Relaxed structures from a DFT study of an O vacancy in amorphous In-Ga-Zn oxide (In:Ga:Zn = 1:4:1)

They can include metastable forms and reference structures, such as a clean host or a free molecule. Learned potentials proposed many of the starting structures, and made any amorphous part.

A periodic cell (Ga48In12O101Zn12, charge +2), relaxed in r2SCAN:
173
Lattice="12.8658 0 0 0 12.8658 0 0 0 12.8658" pbc="T T T"
O 6.172 11.431 0.041
O 10.311 1.761 0.12
Ga 0.088 7.377 0.134
Ga 9.708 6.571 0.394
O 9.159 11.862 0.351
O 7.392 1.898 0.508
O 12.612 3.617 0.472
In 6.547 7.055 0.528
O 0.072 9.182 0.507
O 4.251 0.418 0.726
Ga 8.85 0.782 0.69
O 1.765 6.884 0.695
Ga 4.376 11.233 0.699
Ga 7.928 3.834 0.785
Zn 4.678 4.482 0.807
Zn 7.611 10.253 0.751
O 9.579 4.735 0.919
O 2.354 11.509 0.934
O 11.478 6.751 1.018
Ga 5.729 1.459 1.329
Ga 11.616 2.264 1.297
In 2.063 0.744 1.417
O 6.312 8.905 1.437
O 6.633 5.121 1.517
O 12.808 0.926 1.707
Zn 12.026 4.998 1.69
O 3.079 4.446 1.94
O 8.983 9.968 2.081
Ga 2.031 5.888 2.208
O 9.004 6.898 2.217
Ga 12.475 9.565 2.233
O 5.334 2.969 2.305
Ga 9.836 11.581 2.316
O 11.713 11.27 2.398
O 9.367 0.537 2.49
O 4.412 10.688 2.518
O 8.133 3.369 2.714
O 6.403 0.437 2.769
O 11.147 3.226 2.816
Zn 2.509 10.809 2.873
O 2.467 1.982 3.022
O 0.451 5.498 3.007
Ga 9.452 8.449 2.961
Ga 5.613 9.34 3.046
In 9.422 5.018 3.126
Ga 12.733 12.628 3.127
O 2.924 7.175 3.234
O 1.166 9.504 3.211
Ga 3.776 3.304 3.299
Ga 6.499 4.276 3.333
O 11.257 8.696 3.381
O 1.652 12.449 3.541
In 8.068 1.522 3.864
O 4.819 4.779 4.048
O 5.704 7.724 3.962
O 6.48 10.617 4.143
Ga 5.678 12.291 4.116
Ga 4.33 6.489 4.221
O 9.534 11.419 4.316
Ga 11.336 2.334 4.438
O 7.598 5.557 4.411
Ga 1.982 8.305 4.404
O 11.812 0.504 4.511
O 8.468 8.624 4.544
Ga 2.733 0.899 4.552
O 10.647 5.654 4.636
O 4.142 2.157 4.825
O 6.863 3.047 4.933
Ga 8.124 10.403 4.931
O 3.996 12.319 4.948
In 12.78 5.524 5.013
Ga 7.279 7.277 5.09
Ga 11.86 8.842 5.117
O 9.665 2.117 5.193
O 0.459 7.677 5.222
O 3.265 9.369 5.197
O 6.739 0.409 5.406
O 12.467 3.35 5.422
Ga 10.887 12.006 5.431
O 12.225 10.669 5.514
Ga 5.661 1.968 5.795
O 3.544 6.836 5.818
O 1.721 4.893 5.997
O 1.839 1.48 6.145
Zn 7.623 4.387 6.102
Ga 3.484 10.964 6.133
Ga 1.13 3.203 6.423
Ga 10.157 5.78 6.442
O 8.688 6.913 6.627
O 6.242 7.758 6.602
Ga 4.425 8.31 6.648
O 11.07 8.495 6.71
O 8.143 10.67 6.739
O 1.804 11.488 6.756
Ga 9.723 2.433 7.049
O 9.315 4.238 7.048
O 11.898 5.911 6.99
O 10.223 12.647 6.971
Zn 7.976 12.7 6.993
O 4.844 10.127 7.053
Ga 0.274 10.496 7.179
Ga 2.606 6.052 7.3
Zn 9.328 8.876 7.331
O 6.452 5.179 7.404
O 5.299 2.397 7.535
Ga 1.899 0.309 7.577
O 8.293 1.571 7.786
Ga 12.567 7.458 7.795
O 0.946 8.916 7.777
Ga 7.296 6.83 7.936
O 11.24 2.025 8.002
O 3.44 4.573 8.122
O 3.565 7.619 8.136
Ga 5.243 4.155 8.248
In 6.561 10.406 8.205
O 3.611 12.701 8.174
O 0.965 3.257 8.286
Ga 11.394 0.036 8.39
O 6.468 12.54 8.366
O 11.95 11.025 8.458
O 1.25 6.505 8.595
O 7.856 8.712 8.595
O 0.456 0.416 8.656
Ga 5.121 0.995 8.827
Ga 12.14 3.228 9.045
Ga 2.527 3.476 9.29
O 11.503 7.794 9.309
Ga 2.319 8.463 9.271
O 8.005 6.309 9.544
Ga 8.02 1.374 9.598
O 11.168 4.659 9.625
O 3.533 2.019 9.678
O 3.699 9.874 9.664
Ga 3.502 11.671 9.73
O 6.335 2.014 9.988
O 5.292 4.61 10.048
O 10.878 0.108 10.194
O 9.18 2.682 10.191
In 11.896 9.762 10.174
In 8.997 4.709 10.341
O 6.387 10.346 10.337
Ga 11.503 6.309 10.373
Zn 1.687 6.083 10.506
In 8.379 8.174 10.619
O 1.074 9.147 10.558
O 4.87 12.699 10.595
O 12.518 2.329 10.714
O 9.855 9.786 10.743
In 0.304 0.207 10.756
Zn 4.862 6.308 10.772
O 3.148 7.326 10.754
O 8.113 12.813 10.808
O 1.931 4.186 10.892
Ga 4.955 9.289 10.958
O 2.26 12.207 10.952
Zn 10.591 1.826 11.104
O 6.053 7.833 11.12
Ga 6.078 3.388 11.177
Ga 6.518 11.992 11.154
Zn 9.749 11.643 11.275
O 9.962 6.333 11.371
O 0.068 6.387 11.47
In 3.671 1.297 11.637
O 12.516 11.323 11.601
Ga 0.805 3.205 11.947
O 7.511 4.303 11.872
In 1.491 10.444 12.169
O 1.718 1.621 12.37
O 4.893 2.848 12.478
O 3.84 9.676 12.466
Zn 3.296 7.665 12.72
O 8.357 7.826 12.7
O 4.676 6.268 12.858

A periodic cell (Ga48In12O101Zn12, charge +2), relaxed in HSE06:
173
Lattice="12.8658 0 0 0 12.8658 0 0 0 12.8658" pbc="T T T"
O 4.709 6.302 0
O 6.157 11.446 0.02
O 10.328 1.732 0.121
Ga 0.096 7.372 0.158
O 12.605 3.603 0.443
Ga 9.731 6.537 0.394
O 9.143 11.87 0.353
O 7.402 1.899 0.539
O 0.066 9.179 0.522
In 6.571 7.062 0.552
O 4.269 0.432 0.732
Ga 8.858 0.786 0.705
O 1.775 6.904 0.729
Ga 4.37 11.232 0.68
Ga 7.922 3.833 0.798
Zn 4.686 4.503 0.81
Zn 7.601 10.328 0.776
O 2.359 11.523 0.903
O 9.571 4.724 0.959
O 11.495 6.72 1.027
Ga 11.637 2.248 1.283
In 2.085 0.754 1.409
Ga 5.743 1.452 1.357
O 6.64 5.127 1.524
O 6.366 8.91 1.45
O 12.834 0.915 1.684
Zn 12.037 4.962 1.705
O 3.091 4.452 1.942
O 8.992 9.982 2.076
Ga 2.034 5.881 2.222
O 9.018 6.914 2.211
Ga 12.462 9.573 2.24
O 5.345 2.969 2.309
Ga 9.839 11.586 2.332
O 11.713 11.28 2.399
O 9.349 0.53 2.503
O 4.397 10.646 2.481
O 8.131 3.381 2.737
O 6.409 0.445 2.799
O 11.17 3.194 2.802
Zn 2.502 10.816 2.832
O 2.489 1.973 3.016
O 0.464 5.467 3.019
Ga 9.443 8.465 2.958
Ga 5.62 9.344 3.036
In 9.394 5.047 3.129
Ga 12.746 12.637 3.111
O 1.162 9.516 3.197
Ga 3.786 3.3 3.291
Ga 6.495 4.279 3.338
O 2.903 7.152 3.277
O 11.244 8.716 3.391
O 1.66 12.453 3.523
In 8.069 1.542 3.871
O 4.816 4.781 4.034
O 5.687 7.735 3.962
O 6.477 10.633 4.131
Ga 4.328 6.487 4.24
Ga 5.69 12.309 4.151
O 9.538 11.405 4.32
Ga 11.336 2.33 4.431
O 7.583 5.574 4.41
Ga 1.954 8.318 4.386
O 11.815 0.499 4.492
Ga 2.744 0.892 4.541
O 8.446 8.634 4.534
O 10.645 5.624 4.623
O 4.153 2.145 4.82
O 6.864 3.057 4.942
Ga 8.115 10.41 4.93
O 3.993 12.296 4.939
In 12.78 5.517 5.014
Ga 7.262 7.29 5.091
Ga 11.848 8.84 5.129
O 9.671 2.101 5.193
O 0.443 7.677 5.199
O 3.244 9.326 5.222
O 6.737 0.431 5.421
O 12.467 3.342 5.416
Ga 10.897 12.002 5.415
O 12.225 10.663 5.525
Ga 5.66 1.989 5.804
O 3.606 6.781 5.865
O 1.707 4.887 6.008
O 1.84 1.471 6.121
Zn 7.612 4.41 6.105
Ga 3.472 10.934 6.115
Ga 1.128 3.192 6.41
Ga 10.152 5.777 6.424
O 8.691 6.916 6.615
O 6.244 7.756 6.609
Ga 4.422 8.294 6.664
O 11.06 8.511 6.721
O 8.113 10.677 6.734
O 1.807 11.463 6.761
Ga 9.72 2.436 7.046
O 9.316 4.236 7.022
O 11.887 5.933 6.961
O 4.836 10.118 7.043
O 10.221 12.628 6.951
Zn 7.954 12.706 7.006
Ga 0.263 10.486 7.191
Ga 2.597 6.049 7.31
Zn 9.313 8.883 7.332
O 6.465 5.19 7.429
Ga 1.884 0.296 7.545
O 5.304 2.417 7.542
O 8.311 1.561 7.805
Ga 12.562 7.448 7.808
O 0.927 8.907 7.789
Ga 7.317 6.836 7.937
O 11.229 2.018 8.001
O 3.442 4.583 8.14
O 3.526 7.64 8.139
In 6.538 10.414 8.195
O 3.577 12.736 8.2
O 0.979 3.207 8.272
Ga 5.242 4.173 8.258
Ga 11.366 0.024 8.368
O 6.432 12.543 8.363
O 11.941 11.011 8.472
O 0.427 0.389 8.604
O 1.232 6.478 8.585
O 7.834 8.719 8.591
Ga 5.108 1.013 8.833
Ga 12.162 3.189 9.046
Ga 2.525 3.472 9.284
O 11.51 7.767 9.327
Ga 2.317 8.498 9.284
O 8.073 6.322 9.532
Ga 8.026 1.391 9.612
O 11.217 4.63 9.627
O 3.565 2.053 9.7
O 3.679 9.907 9.665
Ga 3.47 11.702 9.745
O 6.34 2.017 9.998
O 5.324 4.639 10.048
O 10.862 0.102 10.172
O 9.19 2.693 10.2
In 11.874 9.733 10.167
O 6.357 10.374 10.311
In 9.019 4.712 10.359
Ga 11.537 6.276 10.385
Zn 1.694 6.092 10.492
In 8.347 8.181 10.611
O 1.064 9.171 10.557
O 4.837 12.717 10.615
In 0.255 0.147 10.684
O 12.548 2.271 10.713
O 9.835 9.768 10.733
Zn 4.875 6.334 10.783
O 3.15 7.34 10.757
O 8.098 12.811 10.794
O 1.898 4.185 10.864
Ga 4.944 9.307 10.943
O 2.197 12.206 10.941
Zn 10.598 1.819 11.104
O 6.059 7.867 11.087
Ga 6.497 12.009 11.134
Ga 6.096 3.408 11.169
Zn 9.734 11.63 11.271
O 10.02 6.25 11.399
O 0.094 6.425 11.476
O 12.47 11.301 11.586
In 3.71 1.352 11.656
Ga 0.821 3.18 11.942
O 7.536 4.287 11.876
In 1.449 10.463 12.166
O 1.803 1.677 12.412
O 4.919 2.887 12.474
O 3.85 9.68 12.456
Zn 3.301 7.673 12.721
O 8.365 7.735 12.659

A periodic cell (Ga48In12O101Zn12, charge +2), relaxed in r2SCAN:
173
Lattice="12.8658 0 0 0 12.8658 0 0 0 12.8658" pbc="T T T"
Zn 3.534 7.865 0.03
O 10.351 1.567 0.064
O 4.753 6.365 0.085
O 12.522 3.465 0.32
Ga 9.787 6.692 0.322
O 7.451 1.987 0.469
Ga 8.797 0.719 0.596
O 1.897 6.91 0.627
In 6.674 7.105 0.558
O 4.242 0.484 0.73
Zn 7.646 10.326 0.682
Ga 4.185 11.366 0.729
Ga 8.008 3.903 0.8
O 0.16 9.306 0.816
Zn 4.756 4.577 0.861
O 9.722 4.8 0.882
O 11.533 7.034 0.864
Zn 12.054 5.167 1.029
O 2.266 11.674 1.079
Ga 5.737 1.592 1.239
Ga 11.56 2.217 1.311
In 2.025 0.886 1.414
O 6.51 8.954 1.528
O 6.715 5.196 1.575
O 12.811 0.961 1.827
O 3.111 4.39 1.874
O 9.153 10.098 1.927
Ga 2.019 5.81 2.125
O 9.066 6.934 2.189
O 5.408 3.068 2.298
O 9.297 0.415 2.37
Ga 12.413 9.559 2.494
O 4.341 10.712 2.473
O 0.35 5.259 2.573
O 11.732 11.317 2.566
O 6.4 0.525 2.69
O 8.177 3.415 2.702
Ga 9.899 11.577 2.671
O 11.028 3.068 2.839
Ga 9.45 8.535 2.891
Ga 5.61 9.495 2.991
Zn 2.496 10.865 3.005
O 2.481 1.992 3.073
In 9.568 4.997 3.059
Ga 3.83 3.247 3.278
Ga 12.771 12.665 3.256
Ga 6.513 4.312 3.379
O 1.152 9.593 3.361
O 2.705 6.793 3.578
O 11.13 8.8 3.586
O 1.652 12.473 3.695
In 8.091 1.57 3.821
O 5.489 8.033 4.104
O 6.484 10.771 4.056
Ga 5.695 12.452 4.116
O 4.755 4.699 4.16
O 7.655 5.597 4.37
Ga 1.81 8.231 4.384
O 8.348 8.67 4.41
Ga 11.34 2.26 4.46
O 9.404 11.491 4.465
O 11.749 0.424 4.641
Ga 2.831 0.843 4.561
In 0.003 5.298 4.613
O 10.752 5.533 4.606
O 4.362 1.946 4.681
Ga 7.123 7.301 4.681
O 0.224 7.389 4.709
Ga 3.425 5.662 4.888
O 4.024 12.208 4.948
O 6.916 3.136 4.972
Ga 7.994 10.414 4.997
O 3.183 9.245 5.095
O 9.657 2.188 5.186
O 2.001 4.552 5.304
O 6.868 0.461 5.351
O 12.557 3.267 5.359
Ga 11.77 8.581 5.416
Ga 10.823 11.916 5.586
O 11.932 10.481 5.733
Ga 5.775 1.982 5.843
Ga 4.79 8.327 5.893
O 1.988 1.452 6.146
Zn 7.621 4.538 6.139
Ga 3.445 10.824 6.079
Ga 1.27 3.166 6.298
O 3.702 6.832 6.26
Ga 10.531 5.857 6.417
O 6.537 7.542 6.404
O 10.314 7.769 6.458
O 1.735 11.407 6.581
O 4.876 9.93 6.846
O 8.065 10.582 6.791
O 12.322 5.706 6.873
O 0.282 8.614 6.864
Ga 9.719 2.631 6.997
O 9.403 4.516 7.003
O 10.113 12.609 7.094
Zn 7.991 12.723 7.08
Zn 8.93 8.839 7.241
Ga 0.344 10.373 7.285
Ga 1.902 0.198 7.483
O 5.194 2.201 7.542
O 8.216 1.799 7.62
O 6.487 5.005 7.588
Ga 0.138 7.087 7.834
O 11.235 2.076 7.89
Ga 3.532 6.315 8.03
O 1.057 3.377 8.145
O 3.611 4.473 8.089
O 6.341 12.455 8.112
Ga 6.697 6.824 8.193
O 3.507 12.454 8.203
Ga 11.416 0.047 8.368
In 6.292 10.386 8.393
O 11.991 10.975 8.502
O 0.468 0.406 8.56
Ga 5.431 3.857 8.55
O 1.84 6.888 8.625
O 7.543 8.647 8.55
Ga 5.001 0.74 8.77
O 4.951 7.185 8.76
Ga 12.212 3.248 8.902
O 1.809 9.909 8.979
Ga 2.585 3.472 9.248
O 12.033 7.656 9.326
Ga 8.025 1.788 9.441
O 11.328 4.73 9.462
Ga 3.085 11.167 9.521
O 3.472 1.925 9.611
O 7.907 6.435 9.594
O 4.545 10.126 9.748
O 6.441 2.65 9.76
Ga 2.004 8.313 9.875
O 9.336 2.889 10.111
O 10.987 0.116 10.166
In 11.93 9.732 10.201
O 8.213 0.223 10.334
O 5.076 4.748 10.261
In 9.015 4.886 10.31
Ga 11.744 6.206 10.449
O 12.566 2.293 10.54
O 7.059 10.471 10.502
O 5.3 0.19 10.604
In 8.216 8.425 10.592
O 9.89 9.813 10.552
In 0.434 0.167 10.673
Zn 5.034 6.637 10.71
Zn 9.568 11.695 10.757
O 2.014 4.07 10.919
O 3.138 7.344 10.947
Zn 10.615 1.831 11.042
O 2.421 12.111 10.966
Ga 6.844 12.189 11.235
Ga 6.061 3.61 11.301
O 10.138 6.334 11.324
O 0.761 8.723 11.26
O 6.104 8.12 11.449
Ga 5.34 9.793 11.37
Zn 2.085 5.862 11.539
O 12.627 11.298 11.519
In 3.736 1.193 11.56
O 0.159 6.045 11.737
Ga 0.78 3.08 11.84
O 7.572 4.459 11.927
O 1.701 1.509 12.277
In 1.438 10.5 12.418
O 4.947 2.821 12.535
O 3.6 9.765 12.537
O 8.462 7.891 12.642
O 8.345 11.984 12.642
O 5.81 11.164 12.653
Ga 0.214 7.641 12.857

A periodic cell (Ga48In12O101Zn12, charge +2), relaxed in HSE06:
173
Lattice="12.8658 0 0 0 12.8658 0 0 0 12.8658" pbc="T T T"
Zn 3.52 7.869 0.019
O 10.357 1.551 0.067
O 4.764 6.385 0.093
O 12.52 3.458 0.3
Ga 9.795 6.668 0.323
O 7.454 2.004 0.5
Ga 8.794 0.734 0.606
O 1.895 6.916 0.641
In 6.673 7.117 0.561
O 4.257 0.478 0.723
Zn 7.62 10.375 0.708
Ga 4.179 11.36 0.718
Ga 7.993 3.913 0.824
O 0.155 9.309 0.811
Zn 4.761 4.595 0.879
O 9.704 4.796 0.908
O 11.539 7.019 0.855
Zn 12.075 5.158 1.036
O 2.267 11.678 1.06
Ga 5.736 1.599 1.249
Ga 11.57 2.211 1.301
In 2.034 0.88 1.401
O 6.527 8.955 1.538
O 6.711 5.212 1.59
O 12.827 0.96 1.814
O 3.118 4.4 1.889
O 9.151 10.111 1.923
Ga 2.025 5.814 2.133
O 9.083 6.947 2.189
O 5.414 3.077 2.305
O 9.274 0.412 2.378
O 4.327 10.675 2.447
Ga 12.413 9.567 2.49
O 0.362 5.256 2.582
O 11.732 11.324 2.56
O 6.394 0.549 2.711
O 8.171 3.436 2.729
Ga 9.901 11.584 2.67
O 11.029 3.047 2.827
Ga 9.449 8.55 2.886
O 2.516 1.969 3.05
Ga 5.614 9.5 2.99
Zn 2.487 10.865 2.982
In 9.549 5.022 3.062
Ga 12.773 12.673 3.243
Ga 3.837 3.243 3.278
O 1.157 9.582 3.343
Ga 6.506 4.324 3.394
O 2.701 6.787 3.591
O 11.13 8.811 3.579
O 1.651 12.471 3.684
In 8.085 1.59 3.825
O 6.488 10.789 4.039
O 5.493 8.053 4.116
Ga 5.704 12.466 4.131
O 4.745 4.693 4.169
Ga 11.334 2.259 4.449
O 7.642 5.613 4.376
Ga 1.803 8.229 4.377
O 8.339 8.68 4.399
Ga 2.834 0.835 4.548
O 9.416 11.477 4.46
O 11.748 0.423 4.623
In 0.001 5.303 4.612
O 10.754 5.523 4.593
O 4.354 1.947 4.694
Ga 7.119 7.316 4.691
O 0.22 7.393 4.711
Ga 3.416 5.656 4.897
O 4.024 12.199 4.931
O 6.908 3.146 4.984
Ga 7.992 10.422 4.984
O 3.171 9.226 5.111
O 9.658 2.175 5.186
O 12.556 3.265 5.342
O 1.991 4.553 5.311
O 6.866 0.479 5.356
Ga 11.765 8.58 5.415
Ga 10.832 11.913 5.574
O 11.934 10.478 5.738
Ga 5.766 1.995 5.849
Ga 4.787 8.322 5.901
O 1.976 1.438 6.124
Zn 7.617 4.548 6.148
Ga 3.443 10.812 6.062
Ga 1.263 3.153 6.282
O 3.717 6.819 6.266
Ga 10.534 5.858 6.401
O 6.537 7.543 6.413
O 10.304 7.766 6.445
O 1.743 11.39 6.589
O 4.872 9.931 6.838
O 8.054 10.58 6.776
O 12.319 5.718 6.857
O 0.261 8.608 6.872
Ga 9.728 2.632 6.992
O 9.413 4.512 6.976
O 10.125 12.591 7.085
Zn 7.984 12.728 7.088
Zn 8.921 8.845 7.239
Ga 0.342 10.363 7.287
Ga 1.893 0.189 7.462
O 8.242 1.792 7.638
O 5.211 2.206 7.556
O 6.496 5.012 7.608
Ga 0.129 7.083 7.839
O 11.237 2.068 7.889
Ga 3.53 6.318 8.036
O 1.074 3.337 8.131
O 3.618 4.481 8.109
O 6.331 12.448 8.116
Ga 6.695 6.83 8.206
O 3.489 12.475 8.213
Ga 11.409 0.035 8.361
In 6.283 10.389 8.386
O 0.458 0.381 8.538
O 11.998 10.957 8.513
Ga 5.437 3.866 8.565
O 1.838 6.896 8.618
O 7.534 8.658 8.555
Ga 4.995 0.739 8.772
O 4.951 7.18 8.767
Ga 12.235 3.217 8.9
O 1.821 9.902 8.983
Ga 2.589 3.464 9.242
O 12.037 7.64 9.34
Ga 8.039 1.805 9.452
O 11.391 4.709 9.45
Ga 3.078 11.172 9.516
O 3.5 1.942 9.628
O 7.925 6.45 9.597
O 4.554 10.158 9.742
O 6.463 2.674 9.767
Ga 1.986 8.309 9.878
O 9.342 2.91 10.128
O 10.98 0.107 10.154
In 11.916 9.72 10.204
O 8.212 0.234 10.335
O 5.085 4.755 10.273
In 8.983 4.892 10.349
Ga 11.758 6.175 10.448
O 12.587 2.249 10.539
O 7.059 10.482 10.497
In 0.428 0.139 10.639
O 5.306 0.208 10.608
In 8.195 8.44 10.594
O 9.883 9.803 10.557
Zn 5.028 6.647 10.719
Zn 9.56 11.691 10.752
O 1.992 4.064 10.899
O 3.123 7.338 10.943
Zn 10.618 1.823 11.04
O 2.4 12.116 10.952
Ga 6.843 12.196 11.226
Ga 6.057 3.61 11.309
O 10.168 6.263 11.341
O 0.751 8.73 11.26
Ga 5.335 9.806 11.361
Zn 2.078 5.852 11.532
O 6.099 8.14 11.452
O 12.625 11.29 11.504
In 3.75 1.205 11.566
O 0.17 6.06 11.739
Ga 0.788 3.055 11.835
O 7.56 4.454 11.947
O 1.742 1.522 12.291
In 1.424 10.504 12.413
O 4.954 2.823 12.544
O 3.586 9.774 12.518
O 8.456 7.817 12.608
O 5.803 11.16 12.647
O 8.319 12.013 12.648
Ga 0.216 7.641 12.859

A periodic cell (Ga48In12O101Zn12, charge +2), relaxed in r2SCAN:
173
Lattice="12.8658 0 0 0 12.8658 0 0 0 12.8658" pbc="T T T"
O 10.274 1.505 0.066
O 4.639 6.349 0.166
Ga 0.073 7.292 0.185
O 12.845 9.139 0.323
O 12.491 3.535 0.403
Ga 9.7 6.605 0.39
O 7.362 1.996 0.537
In 6.539 7.073 0.52
Ga 8.7 0.722 0.643
Zn 7.454 10.38 0.736
O 4.189 0.49 0.761
O 1.732 6.866 0.792
Ga 4.127 11.316 0.776
Ga 7.892 3.883 0.853
Zn 4.621 4.565 0.887
O 9.585 4.761 0.985
O 2.229 11.574 1.034
O 11.45 6.753 1.083
Ga 11.548 2.143 1.228
Ga 5.656 1.592 1.299
In 2.03 0.817 1.413
O 6.391 8.933 1.52
Zn 11.845 4.889 1.643
O 6.616 5.151 1.603
O 12.793 0.878 1.704
O 8.991 10.121 1.931
O 3.011 4.373 1.973
Ga 12.325 9.535 2.068
Ga 1.936 5.783 2.241
O 8.897 6.951 2.19
O 11.663 11.274 2.342
O 9.23 0.395 2.406
O 5.282 3.021 2.384
O 4.41 10.779 2.547
Ga 9.843 11.557 2.645
O 6.34 0.463 2.686
O 11.073 3.101 2.736
O 8.097 3.391 2.771
O 0.332 5.322 2.944
Ga 9.269 8.555 2.855
O 1.034 9.427 2.94
Zn 2.47 10.754 3.044
O 2.408 1.968 3.073
Ga 5.544 9.364 3.064
Ga 12.747 12.564 3.119
In 9.324 5.097 3.159
O 11.077 8.774 3.297
Ga 3.714 3.31 3.38
Ga 6.421 4.294 3.402
O 2.733 7.003 3.409
O 1.616 12.41 3.637
In 7.974 1.529 3.839
O 5.579 7.759 4.019
Ga 5.624 12.3 4.034
O 4.732 4.831 4.136
O 6.449 10.638 4.136
Ga 1.744 8.325 4.246
Ga 11.284 2.262 4.355
Ga 4.213 6.533 4.372
O 11.73 0.423 4.454
O 7.561 5.544 4.457
O 8.365 8.646 4.506
O 9.487 11.348 4.468
Ga 2.712 0.86 4.574
O 10.61 5.68 4.628
O 3.013 9.562 4.706
O 4.097 2.142 4.861
In 12.724 5.462 4.939
O 6.78 3.046 4.971
Ga 7.227 7.259 5.042
Ga 11.66 8.806 5.049
O 4.003 12.32 4.982
O 9.625 2.032 5.117
O 0.26 7.642 5.065
Ga 7.995 10.392 5.063
O 6.731 0.391 5.327
O 12.379 3.289 5.383
O 12.184 10.607 5.428
Ga 10.892 11.974 5.517
Ga 5.619 1.905 5.839
O 1.699 4.757 5.877
O 3.475 6.93 6.047
Ga 3.439 10.823 5.965
O 1.788 1.406 6.162
Zn 7.589 4.316 6.171
Ga 1.028 3.093 6.388
Ga 10.165 5.762 6.452
O 6.268 7.496 6.595
O 8.727 6.901 6.697
O 10.984 8.505 6.723
O 1.804 11.433 6.651
O 8.073 10.638 6.846
Ga 4.597 8.122 6.941
O 4.74 9.952 6.913
Ga 9.74 2.369 6.958
O 9.365 4.186 6.959
O 11.94 5.905 6.959
Ga 0.321 10.402 7.04
Zn 7.865 12.683 7.044
O 10.222 12.685 7.011
Ga 2.578 5.741 7.204
Zn 9.179 8.887 7.349
O 1.025 8.783 7.488
Ga 1.908 0.205 7.559
O 8.202 1.649 7.64
O 5.202 2.189 7.579
O 6.535 5.009 7.606
Ga 12.553 7.492 7.662
O 11.246 2.024 7.968
Ga 7.336 6.71 7.995
O 3.515 4.393 8.059
O 0.909 3.306 8.237
O 6.282 12.443 8.166
O 12.017 11.021 8.29
O 3.473 12.478 8.328
Ga 11.479 0.066 8.365
In 6.332 10.396 8.444
Ga 5.362 3.939 8.51
O 1.475 6.525 8.533
O 4.042 7.639 8.592
O 7.623 8.665 8.565
O 0.512 0.405 8.685
Ga 4.97 0.76 8.824
Ga 12.082 3.259 9.039
Ga 2.343 8.218 9.143
Ga 2.502 3.381 9.223
Ga 7.933 1.805 9.447
O 11.851 7.89 9.366
O 11.217 4.777 9.529
O 3.476 1.934 9.651
O 8.018 6.407 9.666
Ga 3.092 11.22 9.672
O 6.406 2.773 9.765
O 4.588 10.22 9.768
O 1.786 9.853 9.88
In 11.861 9.915 10.048
O 9.307 2.829 10.12
O 5.042 4.912 10.166
O 10.987 12.857 10.158
O 8.16 0.256 10.387
In 9.023 4.812 10.441
Ga 11.579 6.361 10.371
Zn 4.751 6.795 10.377
O 9.844 9.843 10.5
Zn 1.754 5.925 10.566
In 8.17 8.413 10.63
O 7.063 10.46 10.575
O 5.31 0.269 10.661
O 12.446 2.29 10.663
Zn 9.423 11.675 10.669
In 0.464 0.22 10.784
O 1.877 4.067 10.834
O 2.866 7.412 10.846
Zn 10.506 1.674 11.03
O 2.484 12.236 11.09
Ga 5.957 3.765 11.275
O 5.978 8.038 11.313
Ga 6.783 12.191 11.284
O 10.107 6.31 11.432
Ga 5.264 9.73 11.404
O 12.72 11.217 11.448
O 0.133 6.382 11.479
In 3.723 1.25 11.609
Ga 0.717 3.148 11.9
O 7.511 4.474 11.966
In 1.583 10.386 12.209
O 1.664 1.579 12.308
O 4.883 2.913 12.523
O 3.579 9.637 12.574
O 5.697 11.137 12.648
O 8.364 7.816 12.651
O 8.192 12.011 12.708
Zn 3.28 7.653 12.778
